Relaxed crystal structures

ThRh4B4 (P42/nmc), relaxed in r2SCAN:
{"group": "P4_2/nmc", "origin": 2, "cell": {"a": 5.362, "c": 7.549}, "sites": [["Th", "2a", 0.75, 0.25, 0.75], ["Rh", "8g", 0.25, 0.0008, 0.6054], ["B", "8g", 0.25, 0.0827, 0.9028]]}

ThIr4B4 (P42/n), relaxed in r2SCAN:
{"group": "P4_2/n", "origin": 2, "cell": {"a": 7.739, "c": 3.935}, "sites": [["Th", "2b", 0.25, 0.25, 0.75], ["Ir", "8g", 0.5842, 0.1439, 0.1403], ["B", "8g", 0.5912, 0.0295, 0.6429]]}

LaIr4B4 (P42/n), relaxed in r2SCAN:
{"group": "P4_2/n", "origin": 2, "cell": {"a": 7.717, "c": 3.96}, "sites": [["La", "2b", 0.25, 0.25, 0.75], ["Ir", "8g", 0.5909, 0.1408, 0.1438], ["B", "8g", 0.5918, 0.0296, 0.6446]]}

BaIr4B4 (P42/n), relaxed in r2SCAN:
{"group": "P4_2/n", "origin": 2, "cell": {"a": 7.854, "c": 3.922}, "sites": [["Ba", "2b", 0.25, 0.25, 0.75], ["Ir", "8g", 0.596, 0.1402, 0.1511], ["B", "8g", 0.5912, 0.0301, 0.6492]]}

KIr4B4 (P42/n), relaxed in r2SCAN:
{"group": "P4_2/n", "origin": 2, "cell": {"a": 7.683, "c": 3.93}, "sites": [["K", "2b", 0.25, 0.25, 0.75], ["Ir", "8g", 0.5998, 0.1379, 0.1447], ["B", "8g", 0.5923, 0.0293, 0.6433]]}

YIr4B4 (P42/nmc), relaxed in PBE:
{"group": "P4_2/nmc", "origin": 2, "cell": {"a": 5.398, "c": 7.466}, "sites": [["Y", "2a", 0.75, 0.25, 0.75], ["Ir", "8g", 0.25, -0.0009, 0.6063], ["B", "8g", 0.25, 0.0773, 0.9046]]}

CsIr4B4 (P42/n), relaxed in r2SCAN:
{"group": "P4_2/n", "origin": 2, "cell": {"a": 7.927, "c": 3.897}, "sites": [["Cs", "2b", 0.25, 0.25, 0.75], ["Ir", "8g", 0.6007, 0.1396, 0.1504], ["B", "8g", 0.5905, 0.0322, 0.6472]]}

KPt4B4 (I4/m), relaxed in PBE:
{"group": "I4/m", "cell": {"a": 8.579, "c": 3.435}, "sites": [["K", "2a", 0, 0, 0], ["Pt", "8h", 0.1683, 0.4196, 0], ["B", "8h", 0.2267, 0.6809, 0]]}

NaPt4B4 (I4/m), relaxed in PBE:
{"group": "I4/m", "cell": {"a": 8.539, "c": 3.359}, "sites": [["Na", "2a", 0, 0, 0], ["Pt", "8h", 0.1759, 0.4271, 0], ["B", "8h", 0.2272, 0.6835, 0]]}

KPd4B4 (I4/m), relaxed in PBE:
{"group": "I4/m", "cell": {"a": 8.857, "c": 3.186}, "sites": [["K", "2a", 0, 0, 0], ["Pd", "8h", 0.1707, 0.4336, 0], ["B", "8h", 0.2223, 0.7103, 0]]}

BaPt4B4 (I4/m), relaxed in PBE:
{"group": "I4/m", "cell": {"a": 8.52, "c": 3.564}, "sites": [["Ba", "2a", 0, 0, 0], ["Pt", "8h", 0.1662, 0.4156, 0], ["B", "8h", 0.2246, 0.6755, 0]]}

BaIr4B4 (I4/m), no spin, relaxed in r2SCAN:
{"group": "I4/m", "cell": {"a": 8.365, "c": 3.479}, "sites": [["Ba", "2a", 0, 0, 0], ["Ir", "8h", 0.1631, 0.4261, 0], ["B", "8h", 0.2285, 0.6848, 0]]}

KIr4B4 (I4/m), relaxed in r2SCAN:
{"group": "I4/m", "cell": {"a": 8.692, "c": 3.058}, "sites": [["K", "2a", 0, 0, 0], ["Ir", "8h", 0.1753, 0.4339, 0], ["B", "8h", 0.2358, 0.6867, 0]]}

SrIr4B4 (I4/m), relaxed in r2SCAN:
{"group": "I4/m", "cell": {"a": 8.324, "c": 3.419}, "sites": [["Sr", "2a", 0, 0, 0], ["Ir", "8h", 0.1678, 0.4304, 0], ["B", "8h", 0.231, 0.6846, 0]]}

BaOs4B4 (P42/n), relaxed in r2SCAN:
{"group": "P4_2/n", "origin": 2, "cell": {"a": 7.755, "c": 3.972}, "sites": [["Ba", "2b", 0.25, 0.25, 0.75], ["Os", "8g", 0.6057, 0.1448, 0.1417], ["B", "8g", 0.5845, 0.0329, 0.6427]]}
